Relaxed point defects in Pr2S2Se (I-42d)

Each is one defect in a periodic cell, named by the atoms that it adds and removes. Nearby atoms may have rearranged, and its site needn't be the most stable one. Unless it was free, the lattice is the bulk crystal's, which may come from another functional.

One interstitial Se atom (Pr32S32Se17, charge -2), loosely relaxed in r2SCAN+rVV10:
81
Lattice="-8.7537 -8.7537 0 8.7537 -8.7537 0 4.3768 -4.3768 13.0856" pbc="T T T"
S 0.76 -3.597 0.339
S -0.695 -14.553 0.439
S 0.7 -11.618 0.434
S -0.689 -6.285 0.413
Se 0.312 -0.763 0.506
Pr -1.879 -2.777 0.931
Pr -2.084 -11.824 1.026
Pr 2.059 -5.86 1.014
Pr 2.083 -14.336 1.058
Se -5.031 -11.556 1.731
Se 3.766 -11.59 1.717
Se -3.719 -5.865 1.744
Se 5.029 -5.874 1.724
Pr -4.363 -8.703 2.192
Pr 4.339 -8.737 2.192
S -1.588 -9.367 2.765
S 1.561 -8.175 2.778
S 1.691 -16.722 2.879
S 7.011 -9.233 2.877
Pr 1.024 -2.064 3.06
Pr -1.04 -6.518 3.22
Pr -1.028 -15.256 3.278
Pr 1.007 -10.942 3.278
S 7.195 -12.398 3.686
S 1.573 -5.02 3.74
S 1.606 -13.688 3.822
S -1.621 -12.464 3.79
Pr 4.427 -13.092 4.325
Pr 4.311 -4.349 4.341
Se 3.726 -10.254 4.818
Se -5.034 -10.238 4.811
Se -3.703 -7.199 4.815
Se 4.988 -7.179 4.816
Pr -2.069 -9.984 5.49
Pr 6.742 -10.007 5.517
Pr 2.039 -7.469 5.48
Pr 2.065 -16.195 5.555
S -0.701 -15.965 6.132
S 0.677 -10.248 6.12
S 9.478 -10.182 6.117
S -0.7 -7.271 6.128
S 5.89 -12.448 6.929
S 2.907 -13.814 6.988
S -2.911 -12.422 6.967
S 2.856 -5.043 6.959
Pr 5.621 -15.185 7.596
Pr -5.626 -11.056 7.594
Pr 3.116 -11.081 7.569
Pr 5.609 -6.424 7.576
Se 2.878 -16.837 8.315
Se -2.86 -9.404 8.281
Se 5.893 -9.413 8.267
Se 2.846 -8.104 8.251
Pr -0.009 -17.469 8.731
Pr 0.007 -8.748 8.697
S 8.112 -14.713 9.271
S 0.645 -11.532 9.287
S 9.41 -11.532 9.266
S -0.71 -14.71 9.389
Pr -2.163 -12.095 9.801
Pr 6.6 -12.111 9.783
Pr 2.172 -5.388 9.799
Pr 2.147 -14.158 9.864
S 3.764 -20.297 10.344
S 5.01 -14.715 10.338
S 3.753 -11.613 10.273
S 4.913 -6.022 10.262
Pr 4.393 -17.503 10.927
Pr 4.401 -8.91 10.907
Se 1.559 -16.846 11.333
Se -1.499 -9.39 11.325
Se 7.305 -9.446 11.314
Se 1.565 -8.08 11.357
Pr 7.5 -15.216 12.023
Pr 10.008 -11.011 12.017
Pr 1.276 -11.063 12.064
Pr -1.655 -15.087 12.19
S 10.096 -13.755 12.585
S 7.217 -12.493 12.597
S -1.357 -12.3 12.648
S 1.5 -13.812 12.663

One interstitial Se atom (Pr32S32Se17, charge -1, atomic moments summing to 0.6 μB), relaxed in r2SCAN+rVV10:
81
Lattice="-8.7537 -8.7537 0 8.7537 -8.7537 0 4.3768 -4.3768 13.0856" pbc="T T T"
S 0.715 -3.478 0.255
S -0.689 -14.598 0.437
S 0.69 -11.63 0.429
S -0.688 -6.143 0.417
Se 0.427 -0.991 0.539
Pr -2.083 -11.836 1.035
Pr 2.066 -5.789 1.024
Pr -1.951 -2.868 0.973
Pr 2.073 -14.333 1.066
Se -5.064 -11.579 1.733
Se 3.746 -11.59 1.719
Se -3.716 -5.863 1.749
Se 5.041 -5.867 1.732
Pr -4.375 -8.715 2.177
Pr 4.344 -8.726 2.182
S -1.598 -9.368 2.745
S 1.567 -8.148 2.764
S 1.64 -16.74 2.856
S 7.037 -9.248 2.851
Pr -1.032 -6.533 3.23
Pr 1.038 -2.115 3.223
Pr -1.023 -15.257 3.297
Pr 1.005 -10.933 3.273
S 7.196 -12.417 3.711
S 1.602 -13.689 3.825
S -1.615 -12.461 3.793
S 1.58 -5.01 3.758
Pr 4.409 -13.085 4.338
Pr 4.335 -4.343 4.358
Se -5.042 -10.234 4.811
Se 3.711 -10.242 4.805
Se -3.717 -7.201 4.81
Se 4.995 -7.184 4.819
Pr 2.052 -16.19 5.545
Pr -2.069 -9.98 5.481
Pr 6.708 -9.994 5.502
Pr 2.029 -7.463 5.483
S -0.71 -15.979 6.14
S 0.674 -10.234 6.115
S 9.456 -10.196 6.117
S -0.714 -7.264 6.126
S 5.878 -12.435 6.929
S 2.904 -13.815 6.981
S -2.91 -12.411 6.964
S 2.864 -5.042 6.96
Pr 5.621 -15.172 7.6
Pr -5.624 -11.054 7.598
Pr 3.108 -11.076 7.566
Pr 5.614 -6.408 7.587
Se 2.849 -8.092 8.247
Se 2.875 -16.835 8.308
Se -2.863 -9.398 8.282
Se 5.895 -9.409 8.26
Pr 0.003 -17.481 8.722
Pr 0.006 -8.741 8.699
S -0.673 -14.705 9.348
S 8.121 -14.709 9.276
S 0.642 -11.528 9.282
S 9.412 -11.54 9.264
Pr 2.166 -14.156 9.846
Pr -2.167 -12.09 9.801
Pr 6.596 -12.122 9.78
Pr 2.186 -5.395 9.803
S 3.76 -20.303 10.349
S 5.011 -14.719 10.342
S 3.747 -11.613 10.28
S 4.959 -6.012 10.294
Pr 4.371 -8.886 10.845
Pr 4.375 -17.5 10.931
Se 1.531 -16.84 11.346
Se -1.512 -9.379 11.33
Se 7.284 -9.446 11.303
Se 1.549 -8.076 11.352
Pr 7.496 -15.192 12.022
Pr 9.999 -11.027 12.016
Pr -1.469 -15.126 12.108
Pr 1.268 -11.055 12.051
S 10.128 -13.772 12.608
S 7.232 -12.46 12.623
S -1.358 -12.308 12.636
S 1.481 -13.819 12.665

One interstitial Pr atom (Pr33S32Se16, charge +3), relaxed in r2SCAN+rVV10:
81
Lattice="-8.7537 -8.7537 0 8.7537 -8.7537 0 4.3768 -4.3768 13.0856" pbc="T T T"
Pr -0.028 -8.741 0.015
S -0.715 -14.529 0.435
S 0.649 -2.954 0.434
S 0.616 -11.511 0.477
S -0.678 -5.971 0.478
Pr 2.039 -14.436 1.085
Pr -2.154 -11.963 1.108
Pr 2.089 -5.518 1.111
Pr -2.108 -3.047 1.082
Se -5.075 -11.585 1.737
Se 5.009 -5.897 1.74
Se 3.652 -11.609 1.758
Se -3.722 -5.869 1.761
Pr 4.341 -8.751 2.195
Pr -4.402 -8.735 2.192
S 1.558 -16.876 2.738
S -1.557 -9.355 2.67
S 7.135 -9.363 2.736
S 1.496 -8.133 2.67
Pr -1.043 -15.311 3.307
Pr 0.984 -2.175 3.31
Pr 1.001 -11.007 3.402
Pr -1.062 -6.478 3.399
S 1.561 -13.79 3.817
S -1.616 -12.48 3.84
S 7.136 -12.446 3.816
S 1.561 -5.003 3.842
Pr 4.347 -13.11 4.392
Pr 4.347 -4.357 4.421
Se -5.064 -10.241 4.808
Se 3.667 -10.244 4.83
Se -3.73 -7.23 4.829
Se 5.003 -7.233 4.806
Pr 2.024 -16.259 5.5
Pr -2.093 -9.974 5.502
Pr 6.667 -9.975 5.499
Pr 2.032 -7.508 5.503
S -0.735 -16.018 6.133
S 9.423 -10.221 6.133
S 0.662 -10.219 6.156
S -0.727 -7.268 6.154
S 2.871 -13.808 6.957
S -2.935 -12.405 6.978
S 5.819 -12.425 6.959
S 2.871 -5.073 6.976
Pr 5.571 -15.176 7.625
Pr -5.643 -11.058 7.603
Pr 3.124 -11.057 7.622
Pr 5.582 -6.419 7.605
Se 2.851 -16.82 8.299
Se -2.894 -9.396 8.3
Se 5.845 -9.409 8.299
Se 2.835 -8.082 8.298
Pr -0.028 -8.741 8.698
Pr 8.726 -8.739 8.698
S -0.699 -14.707 9.293
S 8.087 -14.702 9.279
S 0.607 -11.534 9.276
S 9.393 -11.529 9.291
Pr 2.081 -14.158 9.715
Pr 6.613 -12.08 9.715
Pr -2.224 -12.108 9.801
Pr 2.163 -5.379 9.804
S 3.721 -20.286 10.37
S 3.733 -11.594 10.447
S 4.969 -5.959 10.37
S 4.957 -14.644 10.45
Pr 4.331 -17.492 10.93
Pr 4.349 -8.747 10.93
Se 1.469 -16.806 11.355
Se -1.568 -9.405 11.374
Se 7.215 -9.427 11.353
Se 1.499 -8.08 11.376
Pr -1.342 -15.193 12.025
Pr 7.571 -15.235 12.006
Pr 1.119 -11.001 12.006
Pr 10.025 -11.041 12.024
S 1.582 -13.769 12.639
S 7.115 -12.464 12.64
S 10.132 -13.796 12.68
S -1.437 -12.435 12.679

S in place of one Pr atom (Pr31S33Se16, charge +1), loosely relaxed in r2SCAN+rVV10:
80
Lattice="-8.7537 -8.7537 0 8.7537 -8.7537 0 4.3768 -4.3768 13.0856" pbc="T T T"
S -0.517 -14.103 0.524
S 0.476 -12.215 0.485
S -0.653 -5.906 0.452
S 0.691 -2.919 0.454
Pr -2.087 -3.049 1.016
Pr 2.291 -14.433 1.053
Pr -2.293 -11.787 1.103
Pr 2.026 -5.514 1.164
Se 3.594 -11.583 1.624
Se -3.633 -5.896 1.747
Se 5.053 -5.927 1.66
Se -5.128 -11.611 1.795
Pr 4.438 -8.813 2.121
Pr -4.392 -8.747 2.18
S 1.561 -16.857 2.72
S -1.57 -9.379 2.736
S 1.626 -8.107 2.664
S 7.192 -9.359 2.84
Pr 1.019 -10.938 3.338
Pr -1.027 -6.541 3.3
Pr 0.974 -2.165 3.32
Pr -1.005 -15.292 3.401
S 1.572 -13.771 3.766
S -1.63 -12.477 3.798
S 7.139 -12.471 3.775
S 1.553 -4.984 3.886
Pr 4.353 -13.098 4.323
Pr 4.36 -4.388 4.44
Se -5.063 -10.265 4.827
Se 3.703 -10.252 4.794
Se -3.718 -7.239 4.764
Se 5.03 -7.24 4.802
Pr 2.072 -16.265 5.479
Pr -2.086 -9.996 5.495
Pr 6.666 -10.015 5.529
Pr 2.052 -7.497 5.493
S -0.693 -16.013 6.133
S 0.677 -10.22 6.089
S 9.421 -10.233 6.134
S -0.691 -7.2 6.234
S 2.838 -13.822 6.904
S 5.819 -12.456 6.934
S -2.913 -12.436 6.974
S 2.886 -5.109 7.021
Pr 5.488 -15.199 7.559
Pr -5.655 -11.115 7.618
Pr 3.108 -11.074 7.577
Pr 5.591 -6.447 7.615
Se 2.827 -16.876 8.241
Se -2.86 -9.402 8.242
Se 5.882 -9.424 8.313
Se 2.847 -8.109 8.287
Pr 8.741 -8.788 8.713
Pr -0.009 -8.787 8.761
S 0.622 -11.564 9.247
S 9.363 -11.604 9.243
S -0.685 -14.765 9.292
S 8.048 -14.73 9.486
Pr 6.467 -12.147 9.746
Pr 2.114 -14.139 9.757
Pr -2.193 -12.086 9.835
Pr 2.218 -5.439 9.979
S 4.833 -14.669 10.211
S 3.703 -11.543 10.334
S 3.761 -20.23 10.374
S 5.012 -5.978 10.378
Pr 4.476 -17.42 10.76
Pr 4.406 -8.803 10.941
Se 1.551 -16.856 11.34
Se -1.482 -9.466 11.321
Se 7.252 -9.593 11.439
Se 1.603 -8.13 11.357
S 7.81 -14.804 11.593
Pr 10.013 -11.073 11.927
Pr -1.282 -15.223 12.033
Pr 1.254 -11.061 12.008
S 7.522 -12.849 12.3
S 1.444 -13.827 12.675
S -1.481 -12.485 12.678
S 10.797 -13.559 12.815

S in place of one Pr atom (Pr31S33Se16, charge +3), loosely relaxed in r2SCAN+rVV10:
80
Lattice="-8.7537 -8.7537 0 8.7537 -8.7537 0 4.3768 -4.3768 13.0856" pbc="T T T"
S 0.651 -2.912 0.427
S -0.53 -14.079 0.515
S 0.473 -12.221 0.496
S -0.671 -5.921 0.465
Pr 2.279 -14.444 1.06
Pr -2.294 -11.781 1.104
Pr -2.095 -3.27 1.097
Pr 1.999 -5.502 1.193
Se 3.595 -11.585 1.641
Se 5.061 -5.975 1.635
Se -5.142 -11.637 1.771
Se -3.638 -5.906 1.759
Pr -4.397 -8.766 2.168
Pr 4.333 -8.811 2.257
S 1.548 -16.867 2.701
S -1.579 -9.386 2.741
S 7.138 -9.374 2.657
S 1.58 -8.107 2.698
Pr -1.024 -6.565 3.338
Pr 0.974 -2.168 3.29
Pr -1.007 -15.302 3.371
Pr 0.98 -10.958 3.362
S 1.569 -13.776 3.765
S -1.632 -12.494 3.789
S 7.15 -12.494 3.837
S 1.549 -4.983 3.901
Pr 4.338 -13.104 4.35
Pr 4.363 -4.377 4.415
Se -5.073 -10.263 4.799
Se 3.682 -10.261 4.819
Se -3.722 -7.255 4.751
Se 5.018 -7.239 4.807
Pr 2.055 -16.261 5.454
Pr -2.093 -10.006 5.5
Pr 6.669 -10.005 5.473
Pr 2.02 -7.486 5.518
S -0.705 -16.025 6.104
S 0.658 -10.195 6.101
S 9.421 -10.222 6.112
S -0.708 -7.14 6.335
S 2.834 -13.819 6.909
S 5.824 -12.457 6.944
S -2.918 -12.409 6.972
S 2.917 -5.062 6.965
Pr 5.425 -15.202 7.525
Pr 3.092 -11.069 7.59
Pr -5.631 -11.038 7.598
Pr 5.663 -6.426 7.591
Se 2.832 -16.843 8.244
Se -2.868 -9.401 8.262
Se 5.886 -9.41 8.279
Se 2.858 -8.095 8.279
Pr 8.743 -8.77 8.671
Pr -0.005 -8.781 8.784
S 0.626 -11.565 9.245
S 9.371 -11.584 9.206
S -0.645 -14.756 9.281
S 8.26 -14.66 9.724
Pr 6.468 -12.119 9.694
Pr 2.389 -5.405 9.706
Pr 2.16 -14.143 9.79
Pr -2.179 -12.093 9.838
S 4.955 -14.681 10.247
S 3.716 -11.552 10.343
S 3.729 -20.281 10.423
S 5.053 -5.991 10.369
Pr 4.481 -17.414 10.779
Pr 4.383 -8.802 10.942
Se 1.531 -16.847 11.329
Se -1.484 -9.454 11.332
Se 7.224 -9.602 11.436
Se 1.58 -8.132 11.353
S 8.382 -14.625 11.859
Pr 9.952 -10.967 11.859
Pr -1.269 -15.205 12.016
Pr 1.244 -11.08 12
S 7.451 -12.793 12.36
S 10.266 -13.888 12.615
S 1.459 -13.831 12.673
S -1.465 -12.479 12.679

S in place of one Pr atom (Pr31S33Se16, charge -1), loosely relaxed in r2SCAN+rVV10:
80
Lattice="-8.7537 -8.7537 0 8.7537 -8.7537 0 4.3768 -4.3768 13.0856" pbc="T T T"
S -0.752 -5.805 0.218
S -0.692 -14.639 0.38
S 0.686 -11.647 0.435
S 0.727 -2.897 0.443
Pr -2.08 -12.037 0.952
Pr 2.09 -14.357 1.064
Pr 1.883 -5.772 1.074
Pr -2 -3.252 1.062
Se 3.755 -11.635 1.679
Se -3.718 -5.892 1.705
Se 5.021 -5.871 1.673
Se -4.947 -11.527 1.755
Pr 4.508 -8.792 2.072
Pr -4.347 -8.667 2.251
S 1.863 -8.245 2.585
S 1.624 -16.849 2.747
S 7.267 -9.307 2.711
S -1.32 -8.951 3.15
Pr -1.017 -15.288 3.266
Pr 1.106 -10.917 3.266
Pr 1.032 -2.194 3.264
S -1.573 -12.311 3.708
S 1.592 -13.738 3.806
S 7.218 -12.378 3.818
S 1.734 -4.931 3.759
S -0.746 -7.144 4.1
Pr 4.532 -13.17 4.31
Pr -4.354 -13.128 4.329
Se -5.028 -10.286 4.823
Se 3.753 -10.315 4.764
Se 5.02 -7.241 4.763
Se -3.879 -7.25 4.904
Pr 1.961 -7.409 5.284
Pr 6.697 -9.989 5.426
Pr 2.017 -16.229 5.51
Pr -2.105 -10.088 5.606
S -0.744 -15.977 6.121
S 9.446 -10.186 6.12
S 0.676 -10.113 6.087
S -0.803 -7.023 6.199
S 2.886 -5.057 6.933
S 2.794 -13.806 7.025
S -2.882 -12.47 6.97
S 5.829 -12.461 6.961
Pr 3.129 -11.071 7.541
Pr 5.419 -15.177 7.622
Pr -5.671 -11.079 7.584
Pr 5.563 -6.463 7.566
Se 5.86 -9.428 8.246
Se 2.813 -8.071 8.175
Se 2.817 -16.855 8.304
Se -2.89 -9.4 8.3
Pr 0.007 -8.798 8.724
Pr 8.697 -8.755 8.695
S 8.068 -14.768 9.161
S 9.357 -11.566 9.24
S -0.669 -14.728 9.319
S 0.601 -11.571 9.273
Pr 2.151 -14.142 9.842
Pr -2.213 -12.147 9.84
Pr 6.535 -12.107 9.777
Pr 2.163 -5.432 9.756
S 3.715 -20.316 10.316
S 3.717 -11.576 10.266
S 4.974 -5.972 10.327
S 4.971 -14.724 10.389
Pr 4.36 -17.528 10.921
Pr 4.345 -8.771 10.879
Se 1.465 -16.884 11.3
Se -1.542 -9.435 11.334
Se 1.473 -8.099 11.29
Se 7.191 -9.44 11.365
Pr 7.52 -15.213 11.985
Pr 1.245 -11.098 12.038
Pr 9.974 -11.116 11.982
Pr -1.261 -15.211 12.084
S 10.282 -13.873 12.607
S 7.31 -12.473 12.563
S -1.476 -12.458 12.66
S 1.579 -13.838 12.791

S in place of one Pr atom (Pr31S33Se16, charge -3), loosely relaxed in r2SCAN+rVV10:
80
Lattice="-8.7537 -8.7537 0 8.7537 -8.7537 0 4.3768 -4.3768 13.0856" pbc="T T T"
S -0.698 -14.591 0.358
S 0.706 -11.608 0.444
S 0.669 -2.871 0.39
S -0.722 -5.851 0.454
Pr 2.033 -14.379 1.031
Pr -2.04 -11.8 1.07
Pr 2.038 -5.632 1.063
Pr -2.063 -3.089 1.05
Se -5.043 -11.586 1.727
Se 3.719 -11.587 1.74
Se -3.743 -5.862 1.737
Se 5.045 -5.877 1.672
Pr 4.399 -8.718 2.146
Pr -4.396 -8.725 2.165
S 1.594 -16.836 2.753
S -1.586 -9.355 2.768
S 7.145 -9.382 2.751
S 1.582 -8.094 2.756
Pr -1.05 -15.302 3.226
Pr 1.047 -2.167 3.215
Pr 1.04 -10.918 3.288
Pr -1.048 -6.531 3.295
S 1.592 -13.733 3.772
S -1.572 -12.48 3.805
S 7.143 -12.48 3.79
S 1.584 -4.98 3.816
Pr -4.363 -13.113 4.401
Pr 4.365 -13.105 4.39
Se -5.004 -10.251 4.814
Se 3.734 -10.234 4.798
Se -3.728 -7.212 4.799
Se 5.031 -7.215 4.79
Pr -2.055 -10.014 5.517
Pr 2.076 -7.451 5.504
Pr 1.995 -16.257 5.569
Pr 6.761 -9.946 5.587
S 9.466 -10.285 5.898
S -0.71 -15.963 5.956
S 0.712 -10.207 6.108
S -0.695 -7.246 6.11
S 2.852 -13.744 6.936
S -2.838 -12.453 6.941
S 5.84 -12.439 6.965
S 2.981 -5.061 6.967
Pr 5.578 -15.195 7.607
Pr -5.804 -10.974 7.609
Pr 3.173 -11.006 7.607
Pr 5.781 -6.484 7.609
Se 2.99 -16.702 8.281
Se -2.847 -9.419 8.281
Se 5.856 -9.437 8.33
Se 2.834 -8.067 8.288
Pr -0.012 -8.745 8.703
S 9.154 -12.049 9.086
S 9.59 -10.033 9.184
S 8.11 -14.753 9.304
S -0.658 -14.555 9.28
S 0.63 -11.481 9.275
Pr 2.112 -14.174 9.759
Pr -2.194 -12.108 9.778
Pr 2.265 -5.45 9.84
Pr 6.415 -12.063 9.857
S 3.696 -20.338 10.296
S 5.04 -5.987 10.334
S 5.006 -14.666 10.372
S 3.654 -11.538 10.383
Pr 4.323 -17.467 10.906
Pr 4.399 -8.755 10.925
Se -1.549 -9.39 11.345
Se 1.546 -16.707 11.448
Se 7.179 -9.427 11.417
Se 1.513 -8.095 11.362
Pr 9.897 -10.975 11.818
Pr -1.204 -15.224 11.948
Pr 7.51 -15.175 12.033
Pr 1.202 -11.056 12.032
S 10.215 -13.785 12.636
S 1.479 -13.758 12.697
S -1.505 -12.438 12.654
S 7.239 -12.439 12.672

S in place of one Pr atom (Pr31S33Se16, charge -5), relaxed in r2SCAN+rVV10:
80
Lattice="-8.7537 -8.7537 0 8.7537 -8.7537 0 4.3768 -4.3768 13.0856" pbc="T T T"
S 0.673 -2.913 0.348
S -0.692 -14.594 0.394
S 0.722 -11.612 0.439
S -0.707 -5.893 0.457
Pr 2.049 -14.383 1.047
Pr -2.051 -11.798 1.013
Pr 2.061 -5.676 1.022
Pr -2.039 -3.123 1.073
Se -5.029 -11.617 1.712
Se 3.776 -11.576 1.732
Se -3.735 -5.905 1.745
Se 5.025 -5.915 1.742
Pr 4.47 -8.767 2.246
Pr -4.424 -8.744 2.232
S -1.586 -9.34 2.745
S 1.652 -8.129 2.771
S 1.593 -16.802 2.903
S 7.197 -9.415 2.889
Pr -1.024 -15.233 3.247
Pr 1.08 -2.173 3.168
Pr 1.044 -10.915 3.282
Pr -1.019 -6.574 3.313
S 1.684 -13.621 3.664
S -1.659 -12.405 3.703
S 1.612 -5.032 3.748
S 7.141 -12.571 3.78
Pr 4.363 -13.175 4.411
Pr 4.385 -4.419 4.459
Se -4.976 -10.325 4.798
Se -3.764 -7.273 4.838
Se 3.753 -10.3 4.857
Se 5.162 -7.28 4.91
Pr -2.088 -10.042 5.497
Pr 2.095 -7.469 5.534
S -0.465 -14.591 5.811
S 9.554 -10.677 5.817
Pr 6.846 -10.179 5.768
Pr 1.597 -16.339 5.882
S 0.673 -10.256 6.095
S -0.693 -7.293 6.116
S 2.715 -5.024 6.919
S 2.915 -13.858 7.019
S 5.895 -12.568 7.001
S -3.012 -12.474 7.005
S 8.306 -8.538 7.515
Pr 5.566 -15.277 7.638
Pr -5.737 -11.062 7.618
Pr 3.057 -11.093 7.646
Pr 6.315 -6.681 7.618
Se 5.525 -9.615 8.349
Se -2.831 -9.469 8.289
Se 2.75 -8.081 8.291
Se 2.988 -16.839 8.389
Pr -0.022 -8.75 8.714
S 8.117 -14.771 9.304
S 9.415 -11.723 9.306
S 0.617 -11.467 9.308
S -0.538 -14.43 9.447
Pr 2.217 -14.224 9.847
Pr -2.218 -12.136 9.8
Pr 6.613 -12.068 9.782
Pr 2.213 -5.422 9.765
S 5.075 -6.035 10.231
S 3.739 -20.32 10.358
S 5.067 -14.724 10.402
S 3.678 -11.639 10.419
Pr 4.363 -17.512 10.94
Pr 4.354 -8.789 10.899
Se 7.201 -9.432 11.337
Se 1.519 -16.849 11.381
Se -1.518 -9.409 11.365
Se 1.507 -8.099 11.39
Pr 9.958 -11.046 11.948
Pr -1.227 -15.241 11.974
Pr 7.541 -15.175 12.042
Pr 1.23 -11.09 12.039
S 1.476 -13.803 12.7
S 10.3 -13.803 12.695
S -1.517 -12.458 12.712
S 7.296 -12.45 12.673

S in place of one Pr atom (Pr31S33Se16, charge +2, atomic moments summing to 0.6 μB), relaxed in r2SCAN+rVV10:
80
Lattice="-8.7537 -8.7537 0 8.7537 -8.7537 0 4.3768 -4.3768 13.0856" pbc="T T T"
S 0.671 -2.915 0.445
S -0.525 -14.089 0.532
S 0.471 -12.227 0.496
S -0.664 -5.91 0.453
Pr 2.287 -14.434 1.062
Pr -2.3 -11.783 1.102
Pr -2.101 -3.168 1.058
Pr 2.01 -5.5 1.186
Se 3.589 -11.591 1.622
Se 5.051 -5.947 1.654
Se -5.139 -11.619 1.789
Se -3.631 -5.899 1.754
Pr -4.396 -8.753 2.178
Pr 4.393 -8.823 2.17
S 1.558 -16.86 2.716
S -1.574 -9.381 2.733
S 1.613 -8.108 2.662
S 7.176 -9.364 2.759
Pr 1.001 -10.945 3.342
Pr -1.021 -6.555 3.316
Pr 0.971 -2.167 3.311
Pr -0.999 -15.294 3.399
S 1.571 -13.768 3.772
S -1.636 -12.486 3.79
S 7.144 -12.484 3.806
S 1.551 -4.985 3.903
Pr 4.346 -13.099 4.336
Pr 4.356 -4.379 4.435
Se -5.072 -10.26 4.821
Se 3.69 -10.255 4.799
Se -3.72 -7.242 4.765
Se 5.023 -7.238 4.804
Pr 2.057 -16.259 5.473
Pr -2.089 -10.003 5.49
Pr 6.667 -10.005 5.501
Pr 2.035 -7.495 5.502
S -0.705 -16.017 6.131
S 0.667 -10.214 6.093
S 9.419 -10.225 6.132
S -0.705 -7.184 6.272
S 2.844 -13.825 6.919
S 5.82 -12.451 6.934
S -2.92 -12.42 6.972
S 2.893 -5.095 7.017
Pr 5.468 -15.197 7.557
Pr -5.648 -11.088 7.619
Pr 3.09 -11.074 7.581
Pr 5.616 -6.429 7.612
Se 2.834 -16.86 8.25
Se -2.865 -9.406 8.254
Se 5.883 -9.41 8.297
Se 2.852 -8.102 8.283
Pr 8.746 -8.776 8.701
Pr 0 -8.801 8.76
S 0.622 -11.578 9.247
S 9.359 -11.6 9.234
S -0.662 -14.763 9.296
S 8.115 -14.699 9.475
Pr 6.451 -12.11 9.703
Pr 2.146 -14.153 9.784
Pr -2.192 -12.102 9.841
Pr 2.286 -5.439 9.877
S 4.906 -14.682 10.259
S 3.703 -11.549 10.336
S 3.739 -20.263 10.403
S 5.029 -5.99 10.377
Pr 4.472 -17.427 10.78
Pr 4.384 -8.803 10.945
Se 1.533 -16.861 11.343
Se -1.481 -9.466 11.321
Se 1.587 -8.122 11.348
Se 7.232 -9.583 11.439
S 8.174 -14.678 11.579
Pr 9.968 -11.032 11.898
Pr -1.279 -15.207 12.029
Pr 1.249 -11.068 12.001
S 7.485 -12.83 12.29
S 1.452 -13.827 12.672
S -1.47 -12.474 12.685
S 10.625 -13.682 12.808

S in place of one Pr atom (Pr31S33Se16, charge -2, atomic moments summing to 0.7 μB), loosely relaxed in r2SCAN+rVV10:
80
Lattice="-8.7537 -8.7537 0 8.7537 -8.7537 0 4.3768 -4.3768 13.0856" pbc="T T T"
S -0.715 -14.585 0.352
S 0.692 -11.622 0.428
S -0.724 -5.862 0.443
S 0.672 -2.882 0.397
Pr 2.036 -14.381 1.033
Pr -2.051 -11.878 1.066
Pr 2.03 -5.638 1.067
Pr -2.06 -3.105 1.058
Se -5.043 -11.606 1.715
Se 3.715 -11.592 1.734
Se -3.745 -5.876 1.73
Se 5.045 -5.878 1.697
Pr -4.395 -8.746 2.155
Pr 4.39 -8.73 2.169
S 1.589 -16.844 2.747
S -1.594 -9.374 2.74
S 7.143 -9.389 2.764
S 1.577 -8.099 2.76
Pr -1.044 -15.317 3.247
Pr 1.038 -2.175 3.232
Pr 1.033 -10.922 3.28
Pr -1.049 -6.543 3.286
S 1.59 -13.739 3.77
S -1.578 -12.484 3.799
S 7.152 -12.488 3.797
S 1.583 -4.985 3.819
Pr -4.374 -13.114 4.406
Pr 4.371 -13.105 4.385
Se -5.003 -10.247 4.787
Se 3.739 -10.235 4.797
Se -3.726 -7.218 4.796
Se 5.028 -7.213 4.803
Pr -2.053 -10 5.501
Pr 2.072 -7.446 5.505
Pr 2 -16.256 5.555
Pr 6.77 -9.951 5.602
S -0.705 -15.968 5.97
S 9.489 -10.29 5.952
S 0.711 -10.202 6.102
S -0.698 -7.247 6.11
S 2.869 -13.743 6.919
S -2.876 -12.431 6.945
S 5.852 -12.429 6.975
S 2.943 -5.038 6.98
Pr 5.597 -15.174 7.597
Pr -5.702 -10.962 7.594
Pr 3.173 -10.994 7.599
Pr 5.776 -6.484 7.615
Se 2.978 -16.698 8.283
Se -2.851 -9.407 8.274
Se 5.856 -9.431 8.338
Se 2.832 -8.06 8.288
Pr -0.011 -8.728 8.701
S 9.151 -11.953 9.174
S 9.634 -9.952 9.174
S 8.121 -14.704 9.297
S -0.674 -14.542 9.266
S 0.625 -11.468 9.266
Pr 2.103 -14.149 9.711
Pr -2.191 -12.101 9.786
Pr 2.266 -5.441 9.834
Pr 6.389 -12.062 9.874
S 3.69 -20.322 10.309
S 5.031 -5.98 10.339
S 5.003 -14.665 10.365
S 3.639 -11.538 10.38
Pr 4.355 -17.462 10.893
Pr 4.394 -8.755 10.926
Se 1.505 -16.712 11.348
Se -1.541 -9.39 11.34
Se 7.19 -9.439 11.418
Se 1.51 -8.102 11.363
Pr -1.234 -15.218 11.938
Pr 9.917 -11.013 11.933
Pr 7.511 -15.172 12.026
Pr 1.209 -11.075 12.029
S 1.47 -13.851 12.646
S 10.225 -13.79 12.643
S -1.487 -12.433 12.655
S 7.249 -12.441 12.687
